Relaxed structures from a DFT study of these cases:
- RuO4 adsorbed on a full inhibitor layer of benzotriazole (bound by benzotriazole → C6H5N3*; 1.9 per nm²) on bare Ru(0001)
- the reaction RuO4 → RuO3* + O* at a full inhibitor layer of benzotriazole (bound by benzotriazole → C6H5N3*; 1.9 per nm²) on bare Ru(0001)
- RuO4 adsorbed on a full inhibitor layer of benzotriazole (bound by benzotriazole → C6H5N3*; 1.9 per nm²), less one molecule per cell, on bare Ru(0001)
- the reaction RuO4 → RuO3* + O* at a full inhibitor layer of benzotriazole (bound by benzotriazole → C6H5N3*; 1.9 per nm²), less one molecule per cell, on bare Ru(0001)

They can include metastable forms and reference structures, such as a clean host or a free molecule. Learned potentials proposed many of the starting structures, and made any amorphous part.

A slab (C12H10N6O4Ru101), relaxed in r2SCAN+rVV10 with the first 50 atoms held:
133
Lattice="13.485 0 0 -6.7425 11.6784 0 0 0 22.5" pbc="T T F"
Ru 0 1.557 6
Ru 2.697 1.557 6
Ru 5.394 1.557 6
Ru 8.091 1.557 6
Ru 10.788 1.557 6
Ru -1.349 3.893 6
Ru 1.348 3.893 6
Ru 4.045 3.893 6
Ru 6.742 3.893 6
Ru 9.439 3.893 6
Ru -2.697 6.229 6
Ru 0 6.229 6
Ru 2.697 6.229 6
Ru 5.394 6.229 6
Ru 8.091 6.229 6
Ru -4.046 8.564 6
Ru -1.349 8.564 6
Ru 1.348 8.564 6
Ru 4.045 8.564 6
Ru 6.742 8.564 6
Ru -5.394 10.9 6
Ru -2.697 10.9 6
Ru 0 10.9 6
Ru 2.697 10.9 6
Ru 5.394 10.9 6
Ru 1.348 0.779 8.126
Ru 4.045 0.779 8.126
Ru 6.742 0.779 8.126
Ru 9.439 0.779 8.126
Ru 12.136 0.779 8.126
Ru 0 3.114 8.126
Ru 2.697 3.114 8.126
Ru 5.394 3.114 8.126
Ru 8.091 3.114 8.126
Ru 10.788 3.114 8.126
Ru -1.349 5.45 8.126
Ru 1.348 5.45 8.126
Ru 4.045 5.45 8.126
Ru 6.742 5.45 8.126
Ru 9.439 5.45 8.126
Ru -2.697 7.786 8.126
Ru 0 7.786 8.126
Ru 2.697 7.786 8.126
Ru 5.394 7.786 8.126
Ru 8.091 7.786 8.126
Ru -4.046 10.121 8.126
Ru -1.349 10.121 8.126
Ru 1.348 10.121 8.126
Ru 4.045 10.121 8.126
Ru 6.742 10.121 8.126
Ru 10.787 1.549 10.236
Ru 0.014 1.573 10.239
Ru 5.399 1.56 10.232
Ru -1.32 3.903 10.222
Ru 1.342 3.89 10.244
Ru 4.046 3.883 10.248
Ru 6.756 3.9 10.24
Ru 9.439 3.867 10.238
Ru -2.659 6.232 10.236
Ru 2.708 6.225 10.239
Ru 8.071 6.249 10.21
Ru 1.355 8.548 10.238
Ru -4.037 8.571 10.249
Ru 4.078 8.573 10.215
Ru -2.695 10.897 10.244
Ru -0.029 10.927 10.231
Ru 2.731 10.902 10.241
Ru 2.7 1.558 10.264
Ru 8.09 1.571 10.278
Ru 0 6.234 10.276
Ru 5.391 6.239 10.276
Ru -1.357 8.569 10.254
Ru 6.747 8.554 10.254
Ru -5.382 10.904 10.262
Ru 5.398 10.891 10.257
Ru 9.423 5.484 12.239
Ru 6.711 0.819 12.306
Ru 9.495 0.759 12.32
Ru 12.206 0.751 12.269
Ru 0.022 3.097 12.35
Ru 2.589 3.137 12.343
Ru 10.777 3.061 12.291
Ru 4.033 5.372 12.347
Ru 1.387 5.464 12.28
Ru 6.794 5.494 12.315
Ru 2.69 7.731 12.295
Ru -2.691 7.767 12.331
Ru 8.074 7.842 12.3
Ru 6.757 10.109 12.292
Ru -4.043 10.178 12.345
Ru 1.337 10.173 12.255
Ru 1.322 0.712 12.372
Ru 5.406 3.136 12.365
Ru 8.105 3.118 12.434
Ru 0.04 7.825 12.376
Ru 5.419 7.785 12.384
Ru -1.306 10.152 12.37
Ru 4.027 0.79 12.451
Ru -1.341 5.565 12.458
Ru 4.067 10.233 12.476
N -1.302 3.933 13.585
N 4.036 8.603 13.608
O -4.071 11.656 13.712
O 4.815 4.232 13.969
N -2.392 6.474 14.066
N 3.047 11.21 14.067
O 2.476 2.995 14.279
N 11.163 3.432 14.343
C 9.945 5.656 14.282
C 8.633 6.256 14.295
C 1.85 8.986 14.348
C 1.866 10.437 14.294
C 0.586 11.104 14.288
C 10.01 4.208 14.365
N 2.977 8.155 14.352
H 7.352 0.509 14.475
Ru 4.229 2.448 14.482
C 7.423 5.494 14.491
H 8.606 7.341 14.477
C 0.58 8.271 14.537
C -0.667 10.417 14.509
C 8.797 3.44 14.599
C -0.631 9.007 14.634
C 7.554 4.079 14.671
H 6.556 5.991 14.913
H -1.834 6.64 14.901
H -1.486 10.979 14.945
H 3.592 11.451 14.891
H 8.933 2.443 15
H 0.659 7.289 14.992
H -1.524 8.528 15.004
H 6.71 3.528 15.056
O 4.934 1.515 15.703

A slab (C12H10N6O4Ru101), relaxed in r2SCAN+rVV10 with the first 50 atoms held:
133
Lattice="13.485 0 0 -6.7425 11.6784 0 0 0 22.5" pbc="T T F"
Ru 0 1.557 6
Ru 2.697 1.557 6
Ru 5.394 1.557 6
Ru 8.091 1.557 6
Ru 10.788 1.557 6
Ru -1.349 3.893 6
Ru 1.348 3.893 6
Ru 4.045 3.893 6
Ru 6.742 3.893 6
Ru 9.439 3.893 6
Ru -2.697 6.229 6
Ru 0 6.229 6
Ru 2.697 6.229 6
Ru 5.394 6.229 6
Ru 8.091 6.229 6
Ru -4.046 8.564 6
Ru -1.349 8.564 6
Ru 1.348 8.564 6
Ru 4.045 8.564 6
Ru 6.742 8.564 6
Ru -5.394 10.9 6
Ru -2.697 10.9 6
Ru 0 10.9 6
Ru 2.697 10.9 6
Ru 5.394 10.9 6
Ru 1.348 0.779 8.126
Ru 4.045 0.779 8.126
Ru 6.742 0.779 8.126
Ru 9.439 0.779 8.126
Ru 12.136 0.779 8.126
Ru 0 3.114 8.126
Ru 2.697 3.114 8.126
Ru 5.394 3.114 8.126
Ru 8.091 3.114 8.126
Ru 10.788 3.114 8.126
Ru -1.349 5.45 8.126
Ru 1.348 5.45 8.126
Ru 4.045 5.45 8.126
Ru 6.742 5.45 8.126
Ru 9.439 5.45 8.126
Ru -2.697 7.786 8.126
Ru 0 7.786 8.126
Ru 2.697 7.786 8.126
Ru 5.394 7.786 8.126
Ru 8.091 7.786 8.126
Ru -4.046 10.121 8.126
Ru -1.349 10.121 8.126
Ru 1.348 10.121 8.126
Ru 4.045 10.121 8.126
Ru 6.742 10.121 8.126
Ru 2.699 1.561 10.249
Ru 5.398 1.559 10.245
Ru 10.796 1.56 10.243
Ru -1.311 3.904 10.22
Ru 6.731 3.891 10.244
Ru 9.437 3.872 10.239
Ru -2.667 6.228 10.242
Ru 2.704 6.21 10.246
Ru 8.06 6.251 10.222
Ru 1.35 8.525 10.217
Ru -1.355 8.57 10.247
Ru 4.071 8.57 10.215
Ru -0.026 10.925 10.226
Ru 2.738 10.915 10.221
Ru 0.026 1.576 10.268
Ru 8.076 1.571 10.277
Ru 1.35 3.879 10.254
Ru 4.046 3.888 10.255
Ru -0.001 6.221 10.26
Ru 5.394 6.246 10.272
Ru -4.047 8.58 10.259
Ru 6.73 8.566 10.265
Ru -5.382 10.905 10.273
Ru -2.7 10.903 10.255
Ru 5.404 10.887 10.262
Ru 9.405 5.48 12.245
Ru 1.359 10.128 12.189
Ru 4.072 0.814 12.284
Ru 9.473 0.783 12.288
Ru 12.158 0.782 12.271
Ru 2.7 3.147 12.302
Ru 5.379 3.089 12.295
Ru 10.772 3.073 12.287
Ru 1.402 5.449 12.291
Ru 4.037 5.39 12.291
Ru -2.683 7.746 12.312
Ru 2.653 7.733 12.298
Ru 0.026 7.821 12.338
Ru 8.063 7.794 12.301
Ru 6.79 0.749 12.386
Ru 1.37 0.816 12.357
Ru 0.039 3.12 12.394
Ru 8.082 3.135 12.407
Ru 6.726 5.47 12.363
Ru 5.354 7.789 12.382
Ru -4.022 10.111 12.372
Ru 6.77 10.127 12.357
Ru -1.325 10.157 12.363
Ru -1.353 5.566 12.472
Ru 4.011 10.25 12.454
N -1.367 3.939 13.595
N 3.891 8.659 13.623
N 3.021 11.307 14.024
N -2.408 6.509 14.068
C 1.768 10.654 14.247
O 1.415 0.916 14.311
N 11.073 3.459 14.343
C 9.929 4.263 14.347
C 9.909 5.713 14.288
C 8.608 6.346 14.28
N 2.774 8.311 14.332
C 1.678 9.221 14.31
O -3.951 10.071 14.329
O 6.672 10.134 14.307
C 0.363 8.564 14.425
C 0.562 11.51 14.385
C 8.68 3.515 14.528
C 7.368 5.622 14.487
H 8.613 7.43 14.479
C -0.808 9.421 14.528
C -0.716 10.832 14.522
C 7.438 4.196 14.596
H 3.548 11.583 14.849
H -1.88 6.743 14.906
H -1.735 8.995 14.892
H -1.555 11.392 14.919
H 7.441 0.743 14.968
H 8.786 2.53 14.968
H 6.572 3.665 14.974
H 6.544 6.145 14.96
H 0.368 7.635 14.993
Ru -5.372 10.942 15.119
O -5.392 10.946 16.801

A slab (C12H10N6O4Ru101), relaxed in r2SCAN+rVV10 with the first 50 atoms held:
133
Lattice="13.485 0 0 -6.7425 11.6784 0 0 0 22.5" pbc="T T F"
Ru 0 1.557 6
Ru 2.697 1.557 6
Ru 5.394 1.557 6
Ru 8.091 1.557 6
Ru 10.788 1.557 6
Ru -1.349 3.893 6
Ru 1.348 3.893 6
Ru 4.045 3.893 6
Ru 6.742 3.893 6
Ru 9.439 3.893 6
Ru -2.697 6.229 6
Ru 0 6.229 6
Ru 2.697 6.229 6
Ru 5.394 6.229 6
Ru 8.091 6.229 6
Ru -4.046 8.564 6
Ru -1.349 8.564 6
Ru 1.348 8.564 6
Ru 4.045 8.564 6
Ru 6.742 8.564 6
Ru -5.394 10.9 6
Ru -2.697 10.9 6
Ru 0 10.9 6
Ru 2.697 10.9 6
Ru 5.394 10.9 6
Ru 1.348 0.779 8.126
Ru 4.045 0.779 8.126
Ru 6.742 0.779 8.126
Ru 9.439 0.779 8.126
Ru 12.136 0.779 8.126
Ru 0 3.114 8.126
Ru 2.697 3.114 8.126
Ru 5.394 3.114 8.126
Ru 8.091 3.114 8.126
Ru 10.788 3.114 8.126
Ru -1.349 5.45 8.126
Ru 1.348 5.45 8.126
Ru 4.045 5.45 8.126
Ru 6.742 5.45 8.126
Ru 9.439 5.45 8.126
Ru -2.697 7.786 8.126
Ru 0 7.786 8.126
Ru 2.697 7.786 8.126
Ru 5.394 7.786 8.126
Ru 8.091 7.786 8.126
Ru -4.046 10.121 8.126
Ru -1.349 10.121 8.126
Ru 1.348 10.121 8.126
Ru 4.045 10.121 8.126
Ru 6.742 10.121 8.126
Ru 5.399 1.57 10.233
Ru 10.8 1.562 10.239
Ru -1.329 3.909 10.225
Ru 4.072 3.892 10.232
Ru 9.439 3.867 10.237
Ru -2.665 6.234 10.239
Ru 2.703 6.214 10.235
Ru 8.059 6.251 10.211
Ru 1.35 8.53 10.217
Ru -1.361 8.569 10.246
Ru 4.076 8.575 10.213
Ru -5.379 10.896 10.247
Ru -2.705 10.892 10.247
Ru -0.037 10.929 10.228
Ru 2.741 10.915 10.215
Ru 2.696 1.545 10.254
Ru 0.036 1.591 10.269
Ru 8.079 1.573 10.268
Ru 1.313 3.884 10.262
Ru 6.739 3.899 10.265
Ru -0.003 6.228 10.266
Ru 5.399 6.259 10.271
Ru -4.047 8.57 10.251
Ru 6.735 8.563 10.262
Ru 5.407 10.894 10.26
Ru 9.405 5.483 12.236
Ru 1.359 10.13 12.184
Ru 12.178 0.741 12.273
Ru 9.474 0.774 12.291
Ru 10.768 3.068 12.294
Ru 2.705 3.282 12.299
Ru 4.044 5.431 12.275
Ru 1.392 5.48 12.286
Ru 2.663 7.739 12.299
Ru -2.698 7.77 12.324
Ru 0.026 7.835 12.346
Ru 8.065 7.842 12.31
Ru 6.762 10.128 12.299
Ru -4.056 10.162 12.327
Ru 6.8 0.732 12.355
Ru 5.341 3.032 12.352
Ru 8.105 3.127 12.397
Ru 6.735 5.494 12.354
Ru 5.377 7.818 12.409
Ru -1.315 10.14 12.376
Ru 1.297 0.759 12.503
Ru 4.087 0.794 12.45
Ru 0.093 3.052 12.503
Ru -1.358 5.58 12.461
Ru 4.042 10.248 12.475
N -1.386 3.955 13.565
N 3.916 8.649 13.631
O -4.02 11.606 13.725
O 4.568 2.013 14.03
N 3.013 11.291 14.025
O 0.908 1.974 14.091
N -2.431 6.508 14.065
C 1.771 10.616 14.244
N 11.084 3.467 14.349
C 9.892 5.702 14.281
C 8.581 6.317 14.276
N 2.808 8.286 14.344
C 1.704 9.181 14.316
C 9.929 4.254 14.356
C 0.402 8.504 14.449
C 0.549 11.448 14.362
C 8.69 3.494 14.539
C 7.353 5.579 14.49
H 8.569 7.402 14.469
C -0.718 10.75 14.52
Ru 2.739 2.484 14.552
C 7.439 4.155 14.606
C -0.776 9.339 14.559
H 7.409 0.703 14.916
H -1.889 6.713 14.902
H -1.69 8.89 14.927
H -1.558 11.312 14.912
H 3.523 11.591 14.852
H 8.806 2.502 14.959
H 6.575 3.609 14.968
H 6.52 6.093 14.957
H 0.429 7.569 15.004
O 2.764 3.678 15.729

A slab (C12H10N6O4Ru101, net moment 0.4 μB), relaxed in r2SCAN+rVV10 with the first 50 atoms held:
133
Lattice="13.485 0 0 -6.7425 11.6784 0 0 0 22.5" pbc="T T F"
Ru 0 1.557 6
Ru 2.697 1.557 6
Ru 5.394 1.557 6
Ru 8.091 1.557 6
Ru 10.788 1.557 6
Ru -1.349 3.893 6
Ru 1.348 3.893 6
Ru 4.045 3.893 6
Ru 6.742 3.893 6
Ru 9.439 3.893 6
Ru -2.697 6.229 6
Ru 0 6.229 6
Ru 2.697 6.229 6
Ru 5.394 6.229 6
Ru 8.091 6.229 6
Ru -4.046 8.564 6
Ru -1.349 8.564 6
Ru 1.348 8.564 6
Ru 4.045 8.564 6
Ru 6.742 8.564 6
Ru -5.394 10.9 6
Ru -2.697 10.9 6
Ru 0 10.9 6
Ru 2.697 10.9 6
Ru 5.394 10.9 6
Ru 1.348 0.779 8.126
Ru 4.045 0.779 8.126
Ru 6.742 0.779 8.126
Ru 9.439 0.779 8.126
Ru 12.136 0.779 8.126
Ru 0 3.114 8.126
Ru 2.697 3.114 8.126
Ru 5.394 3.114 8.126
Ru 8.091 3.114 8.126
Ru 10.788 3.114 8.126
Ru -1.349 5.45 8.126
Ru 1.348 5.45 8.126
Ru 4.045 5.45 8.126
Ru 6.742 5.45 8.126
Ru 9.439 5.45 8.126
Ru -2.697 7.786 8.126
Ru 0 7.786 8.126
Ru 2.697 7.786 8.126
Ru 5.394 7.786 8.126
Ru 8.091 7.786 8.126
Ru -4.046 10.121 8.126
Ru -1.349 10.121 8.126
Ru 1.348 10.121 8.126
Ru 4.045 10.121 8.126
Ru 6.742 10.121 8.126
Ru 5.399 1.568 10.236
Ru 10.802 1.562 10.24
Ru -1.329 3.909 10.226
Ru 4.076 3.896 10.225
Ru 9.439 3.867 10.238
Ru -2.664 6.234 10.238
Ru 2.703 6.215 10.236
Ru 8.058 6.251 10.211
Ru 1.35 8.531 10.218
Ru -4.047 8.567 10.245
Ru -1.362 8.57 10.247
Ru 4.076 8.575 10.213
Ru -5.379 10.897 10.249
Ru -0.038 10.93 10.229
Ru 2.742 10.915 10.216
Ru 2.696 1.542 10.254
Ru 0.035 1.589 10.271
Ru 8.079 1.572 10.269
Ru 1.309 3.888 10.253
Ru 6.74 3.897 10.266
Ru -0.003 6.229 10.269
Ru 5.4 6.26 10.274
Ru 6.735 8.564 10.264
Ru -2.706 10.894 10.251
Ru 5.407 10.896 10.262
Ru 9.406 5.484 12.236
Ru 1.358 10.13 12.185
Ru 12.178 0.742 12.276
Ru 9.475 0.774 12.291
Ru 5.34 3.032 12.349
Ru 10.77 3.069 12.296
Ru 2.706 3.265 12.257
Ru 4.045 5.429 12.274
Ru 1.39 5.477 12.285
Ru 2.663 7.738 12.3
Ru -2.699 7.772 12.323
Ru 0.026 7.836 12.346
Ru 8.068 7.844 12.309
Ru 6.76 10.13 12.301
Ru -4.059 10.156 12.326
Ru 6.803 0.735 12.358
Ru 8.105 3.128 12.399
Ru 6.736 5.494 12.355
Ru 5.378 7.819 12.408
Ru -1.313 10.142 12.379
Ru 1.309 0.774 12.521
Ru 4.075 0.808 12.464
Ru 0.097 3.053 12.502
Ru -1.357 5.582 12.461
Ru 4.043 10.249 12.476
N -1.385 3.957 13.566
N 3.916 8.649 13.632
O -4.022 11.559 13.716
O 4.544 2.039 14.047
N 3.014 11.291 14.025
O 0.949 2.005 14.106
N -2.431 6.511 14.065
C 1.772 10.618 14.245
C 9.893 5.705 14.281
C 8.582 6.32 14.276
N 2.807 8.287 14.344
C 1.703 9.183 14.317
N 11.084 3.469 14.35
C 9.93 4.257 14.357
C 0.401 8.507 14.449
C 0.551 11.451 14.363
C 8.69 3.498 14.539
C 7.354 5.583 14.491
H 8.57 7.405 14.47
C -0.717 10.754 14.522
Ru 2.75 2.599 14.576
C 7.439 4.159 14.605
C -0.776 9.344 14.561
H 7.412 0.705 14.917
H -1.889 6.717 14.902
H -1.691 8.896 14.929
H -1.557 11.317 14.914
H 3.524 11.591 14.853
H 8.806 2.506 14.96
H 6.575 3.613 14.968
H 6.521 6.097 14.958
H 0.426 7.571 15.002
O 2.768 3.831 15.715
